Relaxed structures from a DFT study of these cases:
- an O vacancy with added N near the interface of amorphous Al2O3 on amorphous InGaZnO4
- an O vacancy near the interface of amorphous Al2O3 on amorphous InGaZnO4

They can include metastable forms and reference structures, such as a clean host or a free molecule. Learned potentials proposed many of the starting structures, and made any amorphous part.

A periodic cell (Al52Ga20In20NO157Zn20, charge +3, net moment 2 μB), relaxed in r2SCAN:
270
Lattice="11 0 0 0 11 0 0 0 25.6374" pbc="T T T"
Ga 9.237 3.11 0.174
O 0.163 9.971 0.195
In 2.279 3.691 0.269
O 7.391 9.04 0.345
Zn 3.544 0.604 0.689
Zn 6.408 10.599 0.77
O 8.92 4.856 0.986
N 3.552 5.489 1.127
In 10.897 6.077 1.118
O 1.225 7.797 1.125
In 9.351 8.985 1.135
Ga 7.045 4.758 1.199
In 3.299 7.702 1.2
O 6.226 3.057 1.292
O 3.066 2.256 1.627
O 3.3 9.849 1.619
O 4.529 5.027 1.71
Zn 1.401 9.915 1.842
O 0.568 0.782 1.851
O 9.373 2.295 1.898
O 0.93 4.541 2.108
Zn 0.267 2.727 2.165
O 5.604 0.158 2.371
Ga 5.936 1.919 2.631
O 9.747 7.33 2.564
O 8.795 10.37 2.597
O 6.772 5.596 2.845
O 4.471 7.661 2.961
Ga 10.312 0.272 3.138
Ga 2.926 2.007 3.449
Zn 8.67 5.907 3.429
O 0.41 9.676 3.528
O 1.353 6.74 3.642
In 4.308 9.852 3.565
Zn 8.862 2.781 3.667
O 7.247 1.84 3.88
O 4.695 2.598 3.858
Zn 5.187 4.597 3.898
Ga 1.47 4.882 3.891
Ga 10.961 7.895 3.936
O 1.452 2.93 4.038
O 2.944 0.356 4.197
O 9.486 4.414 4.396
Zn 3.158 7.004 4.375
In 6.154 7.292 4.358
In 7.551 10.798 4.425
O 3.341 5.023 4.469
O 6.115 9.328 4.473
O 10.106 1.331 4.628
Zn 1.642 10.124 5.017
O 3.078 8.793 5.088
O 7.981 6.779 5.167
O 6.314 4.119 5.467
Ga 5.728 2.346 5.555
Zn 0.121 2.93 5.584
O 10.705 7.952 5.709
O 0.97 4.89 5.784
O 8.894 10.041 5.79
O 6.573 0.823 6.048
In 8.405 4.805 6.135
O 4.987 6.743 6.054
In 2.84 4.07 6.397
O 4.119 2.327 6.549
O 0.959 10.684 6.736
In 9.915 0.533 6.819
Zn 0.38 6.457 6.753
In 8.81 8.16 6.753
O 9.663 2.72 7.026
In 3.951 8.292 6.976
Zn 2.75 0.887 7.061
O 1.473 2.533 7.073
Zn 5.67 5.415 7.411
O 4.179 10.364 7.356
O 9.527 6.152 7.456
O 1.849 7.618 7.579
O 7.026 8.732 7.811
In 6.408 10.777 7.799
O 7.373 4.436 7.891
Ga 0.891 9.213 7.882
O 4.02 4.504 8.031
O 8.432 0.414 8.364
Ga 4.376 2.699 8.546
O 10.173 8.863 8.455
O 6.024 1.87 8.634
In 8.033 2.552 8.58
In 0.236 3.096 8.726
O 3.29 1.173 9.061
Zn 8.546 5.51 9.099
O 4.208 8.293 9.088
O 10.908 1.048 9.187
O 5.916 6.114 9.29
Ga 3.854 10.185 9.268
O 1.945 9.732 9.361
Zn 2.264 7.543 9.578
O 9.464 3.82 9.668
In 6.323 8.14 9.696
O 5.66 10.4 9.891
Zn 1.585 0.559 9.954
O 1.662 3.911 9.979
Ga 9.996 7.919 10.074
O 8.321 7.081 10.234
Ga 4.696 5.271 10.348
In 9.376 0.207 10.353
O 4.514 3.404 10.387
O 0.484 6.916 10.361
Zn 5.99 1.36 10.565
O 7.913 1.722 10.643
O 3.186 6.356 10.78
Ga 2.847 3.015 11.17
O 9.721 9.366 11.228
O 2.115 1.399 11.574
In 1.176 5.319 11.589
In 9.143 3.016 11.712
O 3.415 9.358 11.75
O 5.416 5.914 12.032
Zn 7.509 6.372 11.991
Ga 4.22 7.498 11.955
O 5.913 8.457 11.981
O 10.065 0.989 12.309
O 5.158 1.228 12.264
O 0.011 3.568 12.3
Zn 5.034 10.323 12.32
O 8.136 4.656 12.453
O 2.771 4.179 12.578
Ga 0.824 1.299 12.848
Ga 9.785 8.993 13.037
Ga 2.273 9.153 13.215
O 8.307 7.805 13.254
O 0.524 8.319 13.337
Zn 4.33 4.859 13.404
O 3.218 7.401 13.466
O 0.445 5.629 13.571
Ga 5.955 2.019 13.67
O 7.826 2.206 13.723
O 1.471 10.79 13.747
Ga 6.683 8.478 13.786
O 5.865 3.825 14.007
Al 0.005 3.994 14.08
Al 7.708 4.105 14.07
O 6.253 10.229 14.072
O 0.559 2.258 14.39
Al 0.607 7.019 14.549
O 9.503 10.064 14.511
In 9.36 1.179 14.784
O 9.368 3.838 14.87
O 7.415 5.623 15.054
O 3.035 9.288 15.061
O 5.698 7.653 15.231
O 4.075 5.728 15.307
Al 3.57 7.556 15.276
O 5.332 1.489 15.374
O 10.19 7.326 15.54
Al 1.833 10.5 15.476
O 3.001 3.401 15.75
O 1.918 6.795 15.657
Al 6.197 10.975 15.67
Al 5.765 5.76 15.812
O 0.64 4.264 15.916
Al 2.391 5.074 16.01
Al 8.649 6.557 15.971
Al 9.793 9.06 15.972
Al 1.333 2.514 16.067
O 7.846 0.386 16.222
O 2.168 0.982 16.283
Al 4.561 2.812 16.347
O 8.157 8.308 16.302
O 0.422 9.745 16.328
O 10.473 1.95 16.624
Al 9.777 3.671 16.68
O 5.688 4.165 16.766
O 5.526 9.812 16.822
Al 6.492 8.259 16.901
O 8.057 2.941 17.25
O 8.948 5.264 17.178
O 3.903 7.716 17.253
O 6.61 6.433 17.383
Al 7.243 4.463 17.578
Al 7.9 1.278 17.743
O 2.359 5.29 17.791
Al 4.163 9.345 17.836
O 2.711 10.202 17.812
O 4.222 1.98 17.861
O 1.526 2.628 18.025
Al 0.954 9.636 18.035
Al 2.587 1.073 18.107
Al 2.707 6.92 18.311
O 10.361 3.676 18.513
O 1.282 7.938 18.476
O 10.157 9.187 18.548
O 6.454 0.683 18.612
Al 10.853 1.868 18.587
O 6.749 8.562 18.69
O 0.811 0.262 18.818
O 9.26 0.948 18.815
Al 1.222 4.302 18.756
Al 7.214 6.855 19.124
O 7.436 4.803 19.321
Al 9.409 5.067 19.316
O 8.974 6.861 19.274
Al 10.664 7.558 19.292
Al 5.024 1.619 19.398
O 0.222 5.728 19.506
Al 6.383 10.121 19.611
Al 9.464 10.4 19.63
O 4.608 9.416 19.663
O 3.331 0.964 19.884
O 3.549 6.791 19.877
O 2.247 4.154 20.256
O 0.494 2.023 20.415
O 5.835 2.928 20.419
O 5.996 6.482 20.385
O 7.942 10.159 20.434
Al 0.95 0.281 20.691
Al 6.127 4.729 20.768
Al 4.876 7.851 20.77
O 2.071 9.82 20.849
O 5.59 0.41 20.867
Al 3.742 10.554 20.937
Al 3.033 5.545 21.031
O 0.007 7.763 20.998
O 9.514 4.779 21.07
O 10.384 10.521 21.083
Al 1.463 3.049 21.406
Al 0.089 5.9 21.45
Al 6.504 1.768 21.651
O 6.193 8.713 21.722
Al 1.617 8.255 21.751
O 4.431 4.759 21.88
O 1.823 6.431 21.911
O 8.175 2.228 22.126
O 3.638 8.239 22.064
Al 7.611 9.621 22.057
Al 8.662 3.951 22.328
O 7.054 4.78 22.335
O 0.649 4.204 22.367
O 1.014 0.505 22.512
O 2.745 2.484 22.522
Al 10.625 10.299 22.841
O 3.843 10.981 22.773
Al 4.179 3.369 22.992
O 9.051 9.135 22.966
O 7.121 0.094 23.065
O 5.567 2.201 23.125
O 10.326 6.229 23.081
Al 2.441 0.912 23.32
O 0.733 8.906 23.301
Al 5.379 0.164 23.683
Al 8.429 1.263 23.652
Al 9.435 7.556 23.676
Al 4.124 8.235 23.725
Al 10.94 4.735 23.832
Al 6.575 5.732 23.758
O 9.399 3.876 23.948
O 7.764 7.048 24.026
O 9.949 0.495 24.095
O 5.321 6.964 24.221
O 5.352 9.448 24.314
Al 6.59 8.219 24.653
O 4.085 3.418 24.752
O 2.789 8.229 24.833
O 2.071 0.801 25.009
O 7.754 2.087 25.038
O 6.52 4.567 25.041
Al 0.956 8.485 25.047
Al 5.912 2.741 25.138
O 0.989 5.18 25.136
O 5.313 0.905 25.326
O 10.181 7.669 25.29
Al 0.32 0.793 25.537
O 0.134 2.599 25.578

A periodic cell (Al52Ga20In20NO157Zn20, charge +2, net moment 1 μB), relaxed in r2SCAN:
270
Lattice="11 0 0 0 11 0 0 0 25.6374" pbc="T T T"
Ga 8.293 3.675 0.101
N 5.458 6.937 0.1
O 0.258 9.899 0.222
O 7.547 9.413 0.334
In 2.548 3.896 0.5
Zn 6.788 0.153 0.682
Zn 3.586 0.494 0.707
Ga 5.584 5.174 1.104
O 8.974 5.189 1.107
In 3.491 7.461 1.103
O 1.356 7.699 1.106
In 9.433 9.065 1.121
O 5.815 3.21 1.168
In 10.986 6.099 1.179
O 3.743 5.314 1.448
O 3.02 2.164 1.635
O 9.124 2.978 1.625
O 3.33 9.727 1.567
O 0.282 0.93 1.692
Zn 0.073 2.83 1.661
Zn 1.469 9.649 1.818
O 5.535 0.31 2.156
O 0.898 4.443 2.204
O 9.688 7.436 2.524
Ga 5.805 2.066 2.568
O 8.839 10.491 2.593
O 6.395 5.602 2.791
Zn 8.423 5.8 3.003
O 4.436 7.695 3.025
Ga 10.415 0.251 3.166
In 4.349 9.884 3.436
Ga 2.895 2.002 3.451
O 0.449 9.672 3.49
Zn 8.87 2.837 3.599
O 7.248 1.886 3.667
O 1.175 6.696 3.654
O 4.649 2.659 3.896
Zn 5.041 4.703 4.007
Ga 1.379 4.845 3.979
Ga 10.815 7.896 3.953
O 2.93 0.313 4.105
O 9.309 4.548 4.247
Zn 3.001 7.087 4.266
In 6.108 7.382 4.335
O 10.113 1.497 4.447
O 1.681 2.976 4.37
O 6.153 9.454 4.374
In 7.606 10.917 4.392
O 3.245 5.163 4.58
O 7.988 6.915 5.012
Zn 1.68 10.109 5.017
O 3.095 8.803 5.105
O 6.245 4.162 5.479
Ga 5.679 2.394 5.565
Zn 0.121 2.796 5.649
O 10.72 8.048 5.738
O 8.94 10.153 5.795
O 0.817 4.843 5.857
O 6.66 0.947 6.032
In 8.295 4.994 5.984
O 5.113 6.788 6.108
In 2.756 4.005 6.37
O 4.097 2.285 6.569
Zn 0.325 6.47 6.733
In 8.772 8.23 6.694
O 0.994 10.669 6.745
In 3.966 8.269 6.958
In 9.948 0.434 7.083
Zn 2.745 0.858 7.101
O 9.706 2.562 7.092
O 1.468 2.483 7.176
Zn 5.649 5.382 7.406
O 9.441 6.248 7.391
O 4.209 10.359 7.355
O 1.848 7.572 7.575
O 7.415 4.446 7.8
O 7.013 8.78 7.775
In 6.385 10.822 7.763
Ga 0.916 9.166 7.856
O 3.984 4.487 7.991
O 10.182 8.917 8.446
O 8.366 0.379 8.486
In 8.028 2.57 8.545
Ga 4.347 2.702 8.54
O 6.015 1.894 8.632
In 0.222 3.078 8.777
Zn 8.52 5.545 9.034
O 3.298 1.147 9.091
O 4.221 8.279 9.077
O 10.872 1.004 9.257
O 5.937 6.082 9.295
O 1.964 9.705 9.342
Ga 3.873 10.171 9.269
O 9.441 3.856 9.643
Zn 2.272 7.529 9.57
In 6.329 8.137 9.656
O 5.661 10.403 9.903
Zn 1.583 0.511 9.966
O 1.652 3.92 9.999
Ga 9.998 7.962 10.068
O 8.323 7.114 10.206
O 4.498 3.399 10.377
Ga 4.702 5.264 10.364
O 0.478 6.942 10.364
In 9.324 0.232 10.474
Zn 5.978 1.385 10.558
O 7.901 1.782 10.675
O 3.192 6.361 10.782
Ga 2.831 3.011 11.174
O 9.755 9.378 11.277
O 2.079 1.398 11.568
In 1.194 5.352 11.61
In 9.136 3.083 11.708
O 3.426 9.344 11.767
O 5.416 5.905 12.036
Zn 7.5 6.394 11.972
Ga 4.234 7.492 11.966
O 5.934 8.438 11.976
O 5.163 1.227 12.265
O 10.971 3.668 12.287
Zn 5.066 10.313 12.295
O 10.062 1.024 12.422
O 8.111 4.685 12.468
O 2.792 4.186 12.565
Ga 0.859 1.264 12.905
Ga 9.813 8.95 13.087
Ga 2.3 9.13 13.246
O 8.321 7.789 13.252
Zn 4.335 4.856 13.425
O 0.553 8.294 13.388
O 3.24 7.376 13.485
O 0.56 5.632 13.636
Ga 5.953 2.027 13.673
O 7.82 2.216 13.742
Ga 6.702 8.466 13.794
O 1.502 10.768 13.787
O 5.872 3.829 14.022
Al 0.043 4.011 14.087
Al 7.723 4.108 14.086
O 6.278 10.223 14.05
O 0.74 2.363 14.34
Al 0.648 7.016 14.63
O 9.523 10.016 14.559
In 9.325 1.129 14.776
O 9.404 3.839 14.865
O 7.443 5.616 15.071
O 3.093 9.275 15.062
O 5.72 7.641 15.23
O 4.112 5.72 15.315
Al 3.626 7.545 15.296
O 5.339 1.474 15.369
Al 1.901 10.483 15.521
O 10.212 7.294 15.601
O 1.969 6.801 15.735
Al 6.199 10.956 15.656
O 3.046 3.397 15.753
Al 5.8 5.745 15.835
Al 1.375 2.514 16.049
O 0.671 4.262 15.989
Al 2.447 5.06 16.036
Al 8.658 6.533 16.027
Al 9.824 9.035 16.05
O 7.84 0.349 16.218
O 2.22 0.996 16.27
O 8.175 8.288 16.327
O 0.477 9.713 16.325
Al 4.591 2.797 16.36
O 10.501 1.896 16.526
Al 9.789 3.603 16.678
O 5.716 4.148 16.775
O 5.54 9.791 16.797
Al 6.51 8.254 16.924
O 8.938 5.199 17.203
O 8.055 2.869 17.25
O 3.956 7.701 17.273
O 6.634 6.428 17.386
Al 7.259 4.393 17.611
O 2.746 10.209 17.742
Al 7.899 1.203 17.762
O 2.512 5.221 17.814
Al 4.192 9.344 17.832
O 4.275 1.97 17.88
O 1.54 2.596 18.031
Al 1.002 9.617 18.028
Al 2.633 1.073 18.1
Al 2.722 6.892 18.291
O 10.336 3.554 18.491
O 1.371 7.979 18.53
O 10.179 9.123 18.489
O 6.476 0.601 18.648
Al 10.881 1.813 18.615
Al 1.188 4.313 18.655
O 6.748 8.547 18.711
O 0.853 0.214 18.828
O 9.307 0.86 18.766
O 0.159 5.763 18.952
Al 7.223 6.838 19.137
Al 9.472 5.078 19.2
Al 10.707 7.475 19.246
O 7.457 4.794 19.333
O 8.96 6.868 19.318
Al 5.09 1.582 19.419
O 4.569 9.404 19.64
Al 9.5 10.327 19.611
Al 6.397 10.033 19.759
O 3.346 0.946 19.868
O 3.469 6.769 19.906
O 1.975 4.232 20.334
O 0.471 1.931 20.437
O 5.9 2.914 20.417
O 5.972 6.464 20.369
O 8.009 10.198 20.477
Al 0.984 0.205 20.703
Al 4.846 7.822 20.703
Al 6.174 4.711 20.763
O 5.6 0.437 20.894
O 9.749 4.708 20.93
O 2.119 9.754 20.886
Al 3.766 10.551 20.907
O 0.092 7.524 20.981
Al 2.964 5.529 21.058
O 10.458 10.366 21.054
Al 1.332 3.01 21.461
O 6.188 8.849 21.48
Al 6.57 1.791 21.709
O 4.41 4.734 21.793
Al 0.039 5.8 21.761
Al 1.645 8.161 21.766
O 1.792 6.292 22.122
O 3.673 8.076 22.064
Al 7.628 9.629 22.089
O 8.223 2.361 22.212
O 7.178 4.892 22.299
Al 8.882 4.177 22.384
O 1.01 0.455 22.529
O 2.714 2.445 22.5
O 0.463 3.989 22.607
O 3.87 10.91 22.729
Al 10.618 10.232 22.838
Al 4.135 3.385 22.921
O 7.133 0.149 23.048
O 9.062 9.083 22.966
O 5.586 2.357 23.096
O 9.81 5.97 23.054
Al 2.474 0.839 23.314
O 0.727 8.826 23.267
Al 5.394 10.94 23.643
Al 8.492 1.414 23.733
Al 9.336 7.484 23.722
Al 4.125 8.084 23.719
Al 6.662 5.723 23.762
O 9.958 0.475 24.129
O 9.317 3.616 24.143
O 7.619 7.169 24.128
O 5.09 6.57 24.238
O 5.435 9.224 24.184
Al 0.099 3.92 24.296
O 4.083 3.531 24.683
O 2.787 8.131 24.774
O 2.152 0.526 24.976
Al 5.708 2.65 25.011
O 6.7 4.479 25.01
Al 1.004 8.397 25.011
Al 6.61 8.263 25.098
O 5.186 0.839 25.159
O 7.528 1.906 25.181
O 1.001 5.116 25.215
O 0.544 2.55 25.319
O 10.225 7.642 25.254
Al 0.416 0.723 25.461

A periodic cell (Al52Ga20In20NO157Zn20, charge +1), relaxed in r2SCAN:
270
Lattice="11 0 0 0 11 0 0 0 25.6374" pbc="T T T"
O 7.563 9.535 0.232
Ga 8.234 3.754 0.32
O 0.216 9.925 0.293
In 2.522 3.898 0.544
Zn 6.851 0.286 0.573
Zn 3.555 0.458 0.694
In 3.415 7.423 0.885
N 5.581 7.395 1.024
O 8.929 5.334 1.073
In 10.899 6.121 1.096
O 1.328 7.687 1.09
O 5.822 3.246 1.209
Ga 5.641 5.305 1.209
In 9.346 9.071 1.153
O 3.761 5.374 1.412
O 3.078 2.151 1.627
O 9 2.666 1.617
O 3.348 9.625 1.585
Zn 10.912 2.875 1.703
O 0.359 0.964 1.777
Zn 1.47 9.59 1.842
O 5.655 0.329 2.14
O 0.86 4.481 2.213
O 5.787 8.155 2.3
Ga 5.776 2.098 2.586
O 9.753 7.47 2.564
O 8.866 10.42 2.749
O 6.422 5.442 2.963
Zn 8.562 5.671 2.953
Ga 10.459 0.236 3.199
In 4.572 9.865 3.283
Ga 2.923 1.98 3.433
Zn 8.79 2.75 3.534
O 0.539 9.681 3.556
O 7.099 1.9 3.867
O 4.627 2.717 3.918
O 1.254 6.728 3.88
O 3.144 0.288 4.049
Ga 1.389 4.847 3.974
Ga 10.861 7.919 3.994
In 6.399 7.33 4.124
Zn 5.013 4.746 4.192
O 1.7 2.944 4.346
O 9.283 4.433 4.28
O 10.046 1.465 4.467
In 7.675 10.928 4.531
O 3.208 5.176 4.739
O 6.139 9.418 4.676
O 3.415 8.727 4.92
Zn 1.956 10.059 4.925
O 8.187 6.919 5.009
Zn 2.693 7.002 5.252
Ga 5.77 2.328 5.52
Zn 0.064 2.739 5.608
O 6.238 4.125 5.604
O 0.747 4.711 5.845
O 10.789 8.048 5.809
O 5.322 6.687 5.876
O 9.013 10.142 5.898
In 8.263 4.975 5.977
O 6.825 0.997 6.205
In 2.731 3.864 6.361
O 4.16 2.218 6.555
In 4.907 8.583 6.564
O 1.136 10.564 6.634
Zn 0.202 6.304 6.717
In 8.81 8.215 6.697
Zn 2.77 0.798 7.056
O 1.469 2.366 7.148
In 10.087 0.305 7.237
O 9.774 2.427 7.174
O 1.861 7.315 7.298
O 4.39 10.471 7.254
Zn 5.644 5.287 7.359
O 9.39 6.241 7.415
O 6.931 8.769 7.649
Ga 0.975 8.949 7.578
O 7.468 4.401 7.828
In 6.479 10.912 7.936
O 3.977 4.421 7.981
O 10.266 8.916 8.37
In 8.095 2.54 8.533
Ga 4.35 2.626 8.498
O 8.442 0.309 8.615
O 6.054 1.913 8.735
O 4.322 8.182 8.682
In 0.272 2.983 8.786
O 3.32 1.058 9.047
Zn 8.531 5.517 9.066
O 2.034 9.542 9.123
Ga 3.896 10.022 9.062
Zn 2.468 7.355 9.21
O 10.957 0.907 9.307
O 5.969 6.009 9.267
O 9.503 3.841 9.636
In 6.31 8.072 9.601
O 1.686 3.905 9.95
O 5.622 10.238 9.891
Zn 1.677 0.298 9.959
Ga 10.067 7.97 10.002
O 0.515 6.889 10.204
O 8.339 7.156 10.158
O 4.505 3.349 10.379
Ga 4.717 5.227 10.352
In 9.359 0.257 10.568
Zn 5.967 1.751 10.681
O 7.922 1.828 10.706
O 3.236 6.391 10.668
Ga 2.799 2.981 11.154
O 9.817 9.359 11.252
O 2.044 1.361 11.521
In 1.199 5.383 11.538
In 9.163 3.141 11.695
O 3.39 9.331 11.723
Ga 4.201 7.488 11.944
O 5.394 5.895 12.014
Zn 7.481 6.432 11.962
O 5.906 8.418 11.972
Zn 5.091 10.312 12.052
O 5.153 1.216 12.278
O 0 3.691 12.25
O 8.07 4.702 12.435
O 10.065 1.046 12.471
O 2.8 4.221 12.488
Ga 0.879 1.259 12.92
Ga 9.803 8.929 13.063
O 8.282 7.812 13.226
Ga 2.306 9.15 13.242
Zn 4.315 4.855 13.428
O 0.55 8.309 13.368
O 3.222 7.376 13.466
O 0.565 5.655 13.579
Ga 5.934 1.992 13.716
O 7.796 2.221 13.76
Ga 6.66 8.502 13.79
O 1.506 10.776 13.815
O 5.845 3.809 13.987
O 6.284 10.258 14.047
Al 0.051 4.039 14.06
Al 7.692 4.117 14.063
O 0.796 2.419 14.303
O 9.496 10.012 14.52
Al 0.635 7.022 14.598
In 9.287 1.118 14.775
O 9.394 3.887 14.817
O 7.399 5.63 15.04
O 3.072 9.27 15.059
O 5.69 7.659 15.224
O 4.09 5.727 15.305
Al 3.606 7.549 15.291
O 5.314 1.474 15.406
O 10.176 7.297 15.542
Al 1.895 10.478 15.571
O 1.942 6.808 15.713
Al 6.178 10.95 15.666
O 3.028 3.418 15.761
Al 5.773 5.764 15.84
Al 1.349 2.539 16.039
O 0.648 4.293 15.959
Al 2.418 5.076 16.042
Al 8.625 6.536 15.998
Al 9.791 9.037 16.003
O 7.823 0.337 16.226
O 2.188 1.023 16.273
O 8.153 8.292 16.319
O 0.424 9.725 16.334
Al 4.559 2.806 16.388
O 10.465 1.926 16.465
Al 9.749 3.625 16.648
O 5.691 4.161 16.767
O 5.499 9.79 16.792
Al 6.488 8.267 16.933
O 8.02 2.876 17.219
O 8.891 5.211 17.175
O 3.906 7.704 17.267
O 6.595 6.444 17.379
Al 7.228 4.396 17.619
O 2.687 10.215 17.696
Al 7.858 1.216 17.763
O 2.46 5.241 17.816
Al 4.139 9.351 17.822
O 4.23 2 17.909
O 1.485 2.631 18.021
Al 2.58 1.098 18.117
Al 0.936 9.642 18.052
Al 2.671 6.912 18.298
O 10.279 3.577 18.475
O 1.32 7.998 18.528
O 10.144 9.159 18.548
O 6.432 0.617 18.631
Al 10.838 1.846 18.634
Al 1.13 4.343 18.663
O 6.707 8.559 18.713
O 0.822 0.26 18.82
O 9.271 0.883 18.761
O 0.098 5.792 18.931
Al 7.168 6.843 19.148
Al 9.42 5.102 19.214
O 7.423 4.806 19.335
O 8.907 6.889 19.309
Al 10.653 7.5 19.262
Al 5.056 1.601 19.453
O 4.502 9.411 19.616
Al 9.428 10.359 19.644
Al 6.329 10.048 19.765
O 3.272 0.967 19.872
O 3.407 6.779 19.909
O 0.41 1.981 20.434
O 1.88 4.269 20.35
O 5.907 6.462 20.357
O 5.896 2.902 20.461
O 7.935 10.23 20.495
Al 0.927 0.258 20.713
Al 4.784 7.833 20.699
Al 6.103 4.711 20.815
O 5.511 0.437 20.86
O 2.032 9.81 20.866
Al 3.707 10.565 20.915
O 9.697 4.773 20.951
O 0.036 7.557 20.996
Al 2.89 5.553 21.067
O 10.387 10.443 21.077
Al 1.256 3.047 21.49
O 6.121 8.852 21.47
O 4.331 4.723 21.739
Al 6.537 1.751 21.81
Al 10.969 5.86 21.809
Al 1.589 8.228 21.778
O 3.574 8.197 22.005
O 1.733 6.334 22.145
Al 7.525 9.682 22.122
O 8.198 2.434 22.25
Al 8.809 4.286 22.42
O 7.105 4.955 22.359
O 0.945 0.538 22.533
O 2.642 2.507 22.535
O 0.37 4.018 22.64
O 3.803 10.968 22.732
Al 4.079 3.442 22.946
Al 10.531 10.314 22.862
O 6.942 0.186 22.982
O 8.977 9.134 22.984
O 5.548 2.472 23.125
O 9.694 6.012 23.087
Al 2.413 0.886 23.328
O 0.661 8.925 23.261
Al 4.095 8.035 23.647
Al 5.298 10.92 23.693
Al 6.518 5.822 23.808
Al 9.191 7.533 23.779
Al 8.651 1.771 23.856
O 5.003 6.611 24.034
O 9.944 0.575 24.191
O 9.274 3.581 24.223
Al 0.073 3.916 24.339
O 7.517 7.226 24.283
O 5.31 9.236 24.268
O 4.015 3.558 24.713
O 2.696 8.144 24.676
O 2.109 0.516 24.991
Al 5.651 2.708 25.036
Al 0.927 8.457 24.988
O 5.116 0.886 25.17
O 7.44 1.998 25.16
O 6.637 4.651 25.159
O 0.988 5.132 25.209
O 10.193 7.703 25.238
Al 6.462 8.296 25.258
O 0.547 2.578 25.387
Al 0.402 0.748 25.548
